Relaxed structures: I4/mmm In(110) on P41212 Ti5Si4(001)

4 cells of In(110) on 1 of Ti5Si4(001), with [1-1-1] along [100]; the film is strained by +1.0% and +0.0% in the plane and −0.8% along its normal. The learned potential PET-MAD placed the film on the substrate, for up to three pairs of terminations. DFT then relaxed up to 6 Å on each side of the interface, with the rest of the substrate held and the rest of the film rigid, and the same atoms of each slab alone.

The interface (20 In, 16 Si and 20 Ti atoms), relaxed in r2SCAN+rVV10:
56
Lattice="6.6787 0 0 0 6.6787 0 0 0 35.84" pbc="T T F"
Si 5.155 2.876 6.82
Ti 3.333 1.014 6.909
Si 1.514 5.889 7.2
Ti 6.627 1.047 7.663
Ti 3.359 4.354 7.727
Si 1.943 2.44 8.377
Si 4.739 6.331 8.446
Ti 6.653 4.37 8.719
Ti 4.477 2.185 9.236
Ti 2.342 0.051 9.676
Si 0.281 2.024 10.001
Si 4.305 4.701 10.137
Ti 2.358 3.323 10.734
Ti 5.69 0.028 10.785
Si 0.943 5.302 11.311
Si 3.647 1.339 11.504
Ti 5.646 3.322 11.869
Ti 1.143 1.143 12.258
Ti 3.322 5.646 12.648
Si 1.337 3.659 13.031
Si 5.309 0.948 13.203
Ti 3.322 2.353 13.791
Ti 0.021 5.683 13.755
Si 4.706 4.299 14.39
Si 2.012 0.283 14.527
Ti 0.025 2.349 14.867
Ti 2.192 4.488 15.333
Ti 4.396 6.647 15.714
Si 2.378 1.992 16.087
Si 6.344 4.729 16.106
Ti 4.36 3.353 16.815
Ti 1.036 6.655 16.921
Si 5.832 1.472 17.282
Si 2.986 5.237 17.692
Ti 1.022 3.324 17.75
Ti 5.503 5.682 18.359
In 3.309 1.109 18.584
In 0.459 1.256 19.785
In 4.115 3.664 19.833
In 0.961 4.911 20.048
In 4.741 6.525 21.067
In 2.177 2.694 22.05
In 5.595 2.611 22.303
In 2.12 6.098 22.417
In 0.518 0.971 24.473
In 3.858 0.971 24.473
In 0.518 4.311 24.473
In 3.858 4.311 24.473
In 2.189 2.636 26.789
In 5.528 2.636 26.789
In 2.189 5.975 26.789
In 5.528 5.975 26.789
In 0.52 0.97 29.105
In 3.859 0.97 29.105
In 0.52 4.309 29.105
In 3.859 4.309 29.105

The slab of P41212 Ti5Si4(001) alone (16 Si and 20 Ti atoms), relaxed in r2SCAN+rVV10:
36
Lattice="6.6787 0 0 0 6.6787 0 0 0 25.6" pbc="T T F"
Si 5.155 2.876 7.107
Ti 3.333 1.014 7.195
Si 1.514 5.889 7.486
Ti 6.627 1.047 7.949
Ti 3.359 4.354 8.014
Si 1.943 2.44 8.663
Si 4.739 6.331 8.733
Ti 6.653 4.37 9.005
Ti 4.477 2.185 9.522
Ti 2.342 0.051 9.962
Si 0.281 2.024 10.287
Si 4.305 4.701 10.424
Ti 2.358 3.323 11.02
Ti 5.69 0.028 11.071
Si 0.943 5.302 11.597
Si 3.647 1.339 11.791
Ti 5.646 3.322 12.155
Ti 1.143 1.143 12.545
Ti 3.322 5.646 12.934
Si 1.339 3.655 13.318
Si 5.304 0.955 13.497
Ti 0.02 5.686 14.011
Ti 3.313 2.343 14.101
Si 4.7 4.297 14.649
Si 2.013 0.279 14.823
Ti 0.032 2.347 15.165
Ti 2.188 4.468 15.603
Ti 4.384 6.64 16.105
Si 6.311 4.751 16.327
Si 2.391 1.951 16.456
Ti 4.397 3.287 17.076
Ti 1.086 6.565 17.186
Si 5.88 1.425 17.765
Ti 0.945 3.4 17.909
Si 2.977 5.155 18.077
Ti 5.443 5.632 18.51

The strained slab of I4/mmm In(110) alone (20 In atoms), relaxed in r2SCAN+rVV10:
20
Lattice="6.6787 0 0 0 6.6787 0 0 0 22.4" pbc="T T F"
In 0.504 0.851 6.45
In 3.844 0.861 6.451
In 0.513 4.19 6.453
In 3.851 4.2 6.452
In 2.188 2.533 8.81
In 5.527 2.541 8.81
In 2.183 5.874 8.81
In 5.523 5.88 8.81
In 0.574 0.932 11.205
In 3.913 0.932 11.205
In 0.574 4.271 11.205
In 3.913 4.271 11.205
In 2.245 2.596 13.521
In 5.584 2.596 13.521
In 2.245 5.936 13.521
In 5.584 5.936 13.521
In 0.575 0.931 15.837
In 3.915 0.931 15.837
In 0.575 4.27 15.837
In 3.915 4.27 15.837

The interface (20 In, 16 Si and 20 Ti atoms), relaxed in r2SCAN+rVV10:
56
Lattice="6.6787 0 0 0 6.6787 0 0 0 35.84" pbc="T T F"
Ti 2.132 4.404 6.658
Si 6.331 4.856 7.116
Ti 4.28 6.627 7.234
Si 2.535 1.927 7.435
Ti 4.421 3.428 7.987
Ti 1.062 0.031 8.089
Si 5.739 1.372 8.705
Si 3 5.273 8.84
Ti 1.044 3.377 9.1
Ti 5.541 5.537 9.56
Ti 3.379 1.022 9.987
Si 5.352 3.057 10.338
Si 1.37 5.729 10.514
Ti 6.655 0.992 11.065
Ti 3.367 4.324 11.157
Si 1.964 2.391 11.66
Si 4.679 6.374 11.837
Ti 6.662 4.372 12.215
Ti 4.483 2.196 12.605
Ti 2.322 0.01 13.021
Si 0.325 1.997 13.371
Si 4.292 4.718 13.55
Ti 2.351 3.315 14.098
Ti 5.695 0.023 14.153
Si 0.96 5.309 14.73
Si 3.633 1.329 14.879
Ti 5.667 3.308 15.197
Ti 1.153 1.134 15.687
Ti 3.324 5.628 16.042
Si 1.331 3.641 16.38
Si 5.341 0.987 16.462
Ti 3.322 2.311 17.239
Ti 0.017 5.677 17.153
Si 4.845 4.188 17.647
Si 1.905 0.424 18.063
Ti 6.649 2.353 18.193
In 2.116 4.449 18.881
In 4.533 0.008 18.981
In 4.321 2.759 20.148
In 0.572 0.565 20.484
In 0.328 3.523 21.057
In 2.933 5.68 21.8
In 2.679 2.26 22.494
In 5.895 5.747 22.545
In 0.933 0.658 24.567
In 4.273 0.658 24.567
In 0.933 3.997 24.567
In 4.273 3.997 24.567
In 2.604 2.322 26.883
In 5.943 2.322 26.883
In 2.604 5.662 26.883
In 5.943 5.662 26.883
In 0.934 0.656 29.199
In 4.274 0.656 29.199
In 0.934 3.996 29.199
In 4.274 3.996 29.199

The slab of P41212 Ti5Si4(001) alone (16 Si and 20 Ti atoms), relaxed in r2SCAN+rVV10:
36
Lattice="6.6787 0 0 0 6.6787 0 0 0 25.6" pbc="T T F"
Ti 2.132 4.404 7.106
Si 6.331 4.856 7.564
Ti 4.28 6.627 7.681
Si 2.535 1.927 7.882
Ti 4.421 3.428 8.435
Ti 1.062 0.031 8.537
Si 5.739 1.372 9.153
Si 3 5.273 9.288
Ti 1.044 3.377 9.547
Ti 5.541 5.537 10.008
Ti 3.379 1.022 10.435
Si 5.352 3.057 10.786
Si 1.37 5.729 10.962
Ti 6.655 0.992 11.513
Ti 3.367 4.324 11.605
Si 1.964 2.391 12.108
Si 4.679 6.374 12.285
Ti 6.662 4.372 12.663
Ti 4.483 2.196 13.053
Ti 2.313 0.022 13.468
Si 0.327 1.998 13.812
Si 4.291 4.727 14.021
Ti 2.35 3.324 14.535
Ti 5.694 0.03 14.596
Si 0.969 5.332 15.194
Si 3.624 1.335 15.338
Ti 5.712 3.288 15.625
Ti 1.128 1.179 16.103
Ti 3.298 5.672 16.637
Si 1.407 3.727 16.873
Si 5.277 0.926 16.967
Ti 0.042 5.703 17.624
Ti 3.275 2.317 17.689
Si 4.877 4.143 18.133
Ti 0.018 2.341 18.433
Si 1.838 0.48 18.58

The interface (20 In, 16 Si and 20 Ti atoms), relaxed in r2SCAN+rVV10:
56
Lattice="6.6787 0 0 0 6.6787 0 0 0 35.84" pbc="T T F"
Si 1.491 5.889 6.781
Ti 6.576 0.994 7.09
Ti 3.288 4.314 7.165
Si 1.992 2.284 7.674
Si 4.603 6.37 7.761
Ti 6.668 4.422 8.297
Ti 4.501 2.222 8.569
Ti 2.328 0.037 9.126
Si 0.287 2.022 9.361
Si 4.299 4.702 9.505
Ti 5.675 0.031 10.145
Ti 2.348 3.311 10.085
Si 0.927 5.298 10.72
Si 3.656 1.354 10.879
Ti 5.639 3.318 11.245
Ti 1.143 1.149 11.646
Ti 3.322 5.646 12.029
Si 1.33 3.642 12.406
Si 5.304 0.951 12.577
Ti 0.018 5.685 13.128
Ti 3.313 2.343 13.193
Si 4.717 4.293 13.723
Si 2.005 0.28 13.912
Ti 0.022 2.314 14.303
Ti 2.19 4.462 14.703
Ti 4.382 6.675 15.037
Si 6.342 4.74 15.467
Si 2.408 1.938 15.578
Ti 4.385 3.309 16.095
Ti 1.084 6.596 16.309
Si 5.777 1.327 16.731
Si 3.147 5.299 16.951
Ti 0.95 3.327 17.145
Ti 3.4 1.034 17.812
Ti 5.503 5.567 17.853
Si 5.258 3.037 18.448
In 1.513 5.422 19.121
In 0.488 1.306 19.22
In 2.925 3.009 19.818
In 4.244 6.646 20.344
In 5.962 4.347 21.026
In 6.146 1.536 22.228
In 2.38 4.878 22.234
In 2.672 1.546 22.399
In 0.842 3.261 24.533
In 4.182 3.261 24.533
In 0.842 6.601 24.533
In 4.182 6.601 24.533
In 2.513 1.586 26.849
In 5.852 1.586 26.849
In 2.513 4.926 26.849
In 5.852 4.926 26.849
In 0.844 3.26 29.165
In 4.183 3.26 29.165
In 0.844 6.599 29.165
In 4.183 6.599 29.165

The slab of P41212 Ti5Si4(001) alone (16 Si and 20 Ti atoms), relaxed in r2SCAN+rVV10:
36
Lattice="6.6787 0 0 0 6.6787 0 0 0 25.6" pbc="T T F"
Si 1.491 5.889 6.931
Ti 6.576 0.994 7.24
Ti 3.288 4.314 7.314
Si 1.992 2.284 7.824
Si 4.603 6.37 7.911
Ti 6.668 4.422 8.447
Ti 4.501 2.222 8.719
Ti 2.328 0.037 9.275
Si 0.287 2.022 9.511
Si 4.299 4.702 9.654
Ti 2.348 3.311 10.234
Ti 5.675 0.031 10.294
Si 0.927 5.298 10.869
Si 3.656 1.354 11.029
Ti 5.639 3.318 11.395
Ti 1.143 1.149 11.796
Ti 3.322 5.646 12.178
Si 1.33 3.642 12.556
Si 5.304 0.951 12.727
Ti 3.313 2.338 13.348
Ti 0.018 5.684 13.273
Si 4.698 4.294 13.876
Si 2.018 0.274 14.055
Ti 0.021 2.31 14.441
Ti 2.182 4.458 14.871
Ti 4.383 6.671 15.236
Si 6.314 4.741 15.584
Si 2.404 1.93 15.753
Ti 4.371 3.31 16.273
Ti 1.082 6.566 16.386
Si 5.831 1.294 16.97
Ti 0.851 3.34 17.208
Si 3.059 5.294 17.277
Ti 5.516 5.488 17.907
Ti 3.462 1.052 17.953
Si 5.256 2.85 18.656
